Relaxed structures: I4/mmm TiAl3(112) on I-4 ZnGa2S4(100)

2 cells of TiAl3(112) on 1 of ZnGa2S4(100), with [1-10] along [010]; the film is strained by +2.2% and −2.2% in the plane and −0.1% along its normal. The learned potential PET-MAD placed the film on the substrate, for up to three pairs of terminations. DFT then relaxed up to 6 Å on each side of the interface, with the rest of the substrate held and the rest of the film rigid, and the same atoms of each slab alone.

The interface (36 Al, 14 Ga, 28 S, 12 Ti and 7 Zn atoms), relaxed in r2SCAN+rVV10:
97
Lattice="5.2788 0 0 0 10.3367 0 0 0 44.8" pbc="T T F"
S 1.373 1.212 6.656
S 3.924 3.956 6.769
Ga 2.604 2.518 7.897
Zn 0.304 0.399 8.38
Ga 4.95 4.748 8.492
S 3.95 6.545 9.409
S 3.9 1.396 9.516
S 1.371 3.785 9.501
S 1.383 8.983 9.453
Zn 2.616 5.214 10.835
Ga 0.016 7.769 10.809
Ga 2.666 10.332 10.8
S 1.312 1.339 12.073
S 4.01 3.832 12.112
S 3.907 8.981 12.146
S 1.33 6.544 12.208
Zn 0 0 13.451
Ga 2.639 2.584 13.451
Ga 0 5.168 13.451
S 3.942 6.524 14.711
S 3.976 1.356 14.831
S 1.26 3.813 14.788
S 1.38 8.981 14.754
Ga 2.639 0 16.091
Zn 2.639 5.168 16.091
Ga 0 7.753 16.091
S 1.302 1.356 17.35
S 4.019 3.813 17.393
S 3.899 8.981 17.427
S 1.337 6.524 17.47
Zn 0 0 18.73
Ga 2.639 2.584 18.73
Ga 0 5.168 18.73
S 3.937 6.554 19.958
S 1.391 8.946 19.999
S 3.973 1.339 20.115
S 1.251 3.811 20.064
Zn 2.552 5.266 21.335
Ga 2.695 10.24 21.349
Ga 0.004 7.751 21.362
S 4.055 3.915 22.513
S 1.232 1.152 22.595
S 1.233 6.527 22.797
S 3.991 8.983 22.769
Ga 2.622 2.593 23.563
Ga 4.803 5.447 24.166
Zn 0.521 9.906 24.299
S 1.441 4.011 24.96
S 3.817 1.223 25.088
Al 2.349 0.067 26.495
Al 2.629 5.408 26.562
Al 1.161 7.808 26.625
Al 3.875 7.825 26.749
Ti 5.233 5.226 26.765
Ti 5.104 0.042 26.853
Al 1.182 2.652 26.907
Al 3.889 2.842 26.859
Ti 2.518 9.02 28.893
Al 3.82 1.238 29.008
Ti 2.53 3.831 28.987
Al 1.23 6.403 28.992
Al 3.862 6.393 29.017
Al 1.17 1.188 29.1
Al 5.187 3.866 29.076
Al 5.16 8.944 29.064
Al 2.525 2.355 31.299
Ti 5.168 2.352 31.3
Al 1.215 4.938 31.301
Al 3.847 4.936 31.301
Al 2.525 7.523 31.299
Ti 5.168 7.52 31.3
Al 1.215 10.106 31.301
Al 3.847 10.104 31.301
Ti 2.529 0.879 33.579
Al 5.165 0.882 33.579
Al 1.208 3.463 33.581
Al 3.854 3.465 33.581
Ti 2.529 6.048 33.579
Al 5.165 6.05 33.579
Al 1.208 8.632 33.581
Al 3.854 8.634 33.581
Al 2.53 4.606 35.815
Al 2.53 9.774 35.815
Al 1.215 1.99 35.852
Al 3.844 1.99 35.855
Ti 5.17 4.562 35.899
Al 1.215 7.159 35.852
Al 3.844 7.158 35.855
Ti 5.17 9.73 35.899
Al 1.242 0.5 38.127
Al 3.818 0.498 38.129
Ti 2.53 3.153 38.052
Al 1.242 5.669 38.127
Al 3.818 5.666 38.129
Ti 2.53 8.321 38.052
Al 5.172 2.918 38.166
Al 5.172 8.086 38.166

The strained slab of I4/mmm TiAl3(112) alone (36 Al and 12 Ti atoms), relaxed in r2SCAN+rVV10:
48
Lattice="5.2788 0 0 0 10.3367 0 0 0 25.6" pbc="T T F"
Al 2.516 0.257 6.983
Al 2.516 5.426 6.984
Al 1.155 2.689 7.084
Al 3.877 2.69 7.084
Al 1.155 7.857 7.084
Al 3.877 7.858 7.084
Ti 5.155 0.058 7.2
Ti 5.155 5.226 7.2
Ti 2.515 3.818 9.314
Ti 2.516 8.986 9.314
Al 1.189 1.213 9.378
Al 3.841 1.214 9.378
Al 5.155 3.77 9.415
Al 1.189 6.382 9.378
Al 3.841 6.382 9.378
Al 5.155 8.939 9.415
Al 2.512 2.339 11.659
Ti 5.154 2.336 11.659
Al 1.202 4.923 11.661
Al 3.833 4.92 11.661
Al 2.512 7.508 11.659
Ti 5.154 7.505 11.659
Al 1.202 10.091 11.661
Al 3.833 10.089 11.661
Ti 2.515 0.864 13.939
Al 5.151 0.867 13.938
Al 1.194 3.448 13.94
Al 3.841 3.45 13.941
Ti 2.515 6.032 13.939
Al 5.151 6.035 13.938
Al 1.194 8.616 13.94
Al 3.841 8.618 13.941
Al 1.202 1.975 16.212
Al 3.831 1.974 16.214
Al 2.516 4.59 16.175
Al 1.202 7.143 16.212
Al 3.831 7.142 16.214
Al 2.516 9.758 16.175
Ti 5.157 4.546 16.259
Ti 5.157 9.715 16.259
Ti 2.517 3.137 18.412
Ti 2.517 8.305 18.412
Al 1.229 0.485 18.487
Al 3.805 0.482 18.489
Al 5.158 2.903 18.526
Al 1.229 5.653 18.487
Al 3.805 5.65 18.489
Al 5.158 8.071 18.526
